Relaxed structures: CaTiP2O8

Biaxial strain was applied to CaTiP2O8 in the (100) plane. Positive strain is tensile. Indices refer to the conventional cell of the ordered crystal (C2/m). The atoms and the rest of the lattice relaxed, so that the only stress is the imposed one.

CaTiP2O8 (C2/m), relaxed in r2SCAN (VASP):
{"group": "C2/m", "cell": {"a": 7.984, "b": 5.23, "c": 7.006, "beta": 91.73}, "sites": [["Ca", "2a", 0, 0, 0], ["O", "4i", 0.2121, 0.5, 0.0779], ["O", "4i", 0.2312, 0, 0.5619], ["O", "8j", 0.0286, 0.2581, 0.2962], ["P", "4i", 0.1391, 0.5, 0.2721], ["Ti", "2c", 0, 0, 0.5]]}

CaTiP2O8 (C2/m), +1.2% biaxial strain in the (100) plane, relaxed in r2SCAN (VASP):
{"group": "C2/m", "cell": {"a": 7.923, "b": 5.293, "c": 7.09, "beta": 91.48}, "sites": [["Ca", "2a", 0, 0, 0], ["O", "4i", 0.2127, 0.5, 0.0829], ["O", "4i", 0.2324, 0, 0.5605], ["O", "8j", 0.0279, 0.2586, 0.2981], ["P", "4i", 0.1377, 0.5, 0.2747], ["Ti", "2c", 0, 0, 0.5]]}

CaTiP2O8 (C2/m), +1.2% biaxial strain in the (100) plane, relaxed in PBEsol (VASP):
{"group": "C2/m", "cell": {"a": 7.954, "b": 5.298, "c": 7.059, "beta": 91.02}, "sites": [["Ca", "2a", 0, 0, 0], ["O", "4i", 0.2163, 0.5, 0.0799], ["O", "4i", 0.2307, 0, 0.56], ["O", "8j", 0.0291, 0.2575, 0.2975], ["P", "4i", 0.1398, 0.5, 0.2739], ["Ti", "2c", 0, 0, 0.5]]}

CaTiP2O8 (C2/m), +2.4% biaxial strain in the (100) plane, relaxed in r2SCAN (VASP):
{"group": "C2/m", "cell": {"a": 7.871, "b": 5.355, "c": 7.174, "beta": 91.16}, "sites": [["Ca", "2a", 0, 0, 0], ["O", "4i", 0.2137, 0.5, 0.0877], ["O", "4i", 0.2333, 0, 0.5595], ["O", "8j", 0.0277, 0.2593, 0.3002], ["P", "4i", 0.1368, 0.5, 0.2774], ["Ti", "2c", 0, 0, 0.5]]}

CaTiP2O8 (C2/m), +2.4% biaxial strain in the (100) plane, relaxed in PBEsol (VASP):
{"group": "C2/m", "cell": {"a": 7.901, "b": 5.361, "c": 7.143, "beta": 90.69}, "sites": [["Ca", "2a", 0, 0, 0], ["O", "4i", 0.2172, 0.5, 0.0848], ["O", "4i", 0.2316, 0, 0.5589], ["O", "8j", 0.0289, 0.2582, 0.2997], ["P", "4i", 0.1388, 0.5, 0.2767], ["Ti", "2c", 0, 0, 0.5]]}

CaTiP2O8 (C2/m), +3.6% biaxial strain in the (100) plane, relaxed in r2SCAN (VASP):
{"group": "C2/m", "cell": {"a": 7.827, "b": 5.418, "c": 7.258, "beta": 90.77}, "sites": [["Ca", "2a", 0, 0, 0], ["O", "4i", 0.2149, 0.5, 0.0923], ["O", "4i", 0.2338, 0, 0.5586], ["O", "8j", 0.0278, 0.2602, 0.3025], ["P", "4i", 0.1362, 0.5, 0.2801], ["Ti", "2c", 0, 0, 0.5]]}

CaTiP2O8 (C2/m), +3.6% biaxial strain in the (100) plane, relaxed in PBEsol (VASP):
{"group": "C2/m", "cell": {"a": 7.858, "b": 5.424, "c": 7.227, "beta": 90.28}, "sites": [["Ca", "2a", 0, 0, 0], ["O", "4i", 0.2185, 0.5, 0.0896], ["O", "4i", 0.2321, 0, 0.5579], ["O", "8j", 0.0292, 0.259, 0.3021], ["P", "4i", 0.1382, 0.5, 0.2795], ["Ti", "2c", 0, 0, 0.5]]}

CaTiP2O8 (C2/m), +3.6% biaxial strain in the (100) plane, other dimensions held, relaxed in r2SCAN (VASP):
{"group": "C2/m", "cell": {"a": 7.985, "b": 5.418, "c": 7.258, "beta": 91.76}, "sites": [["Ca", "2a", 0, 0, 0], ["O", "4i", 0.2137, 0.5, 0.0917], ["O", "4i", 0.2296, 0, 0.5616], ["O", "8j", 0.0311, 0.2609, 0.3026], ["P", "4i", 0.1382, 0.5, 0.279], ["Ti", "2c", 0, 0, 0.5]]}

CaTiP2O8 (C2/m), +3.6% biaxial strain in the (100) plane, other dimensions held, relaxed in PBEsol (VASP):
{"group": "C2/m", "cell": {"a": 8.016, "b": 5.424, "c": 7.227, "beta": 91.32}, "sites": [["Ca", "2a", 0, 0, 0], ["O", "4i", 0.2175, 0.5, 0.0889], ["O", "4i", 0.2277, 0, 0.5612], ["O", "8j", 0.0325, 0.2598, 0.3021], ["P", "4i", 0.1402, 0.5, 0.2781], ["Ti", "2c", 0, 0, 0.5]]}
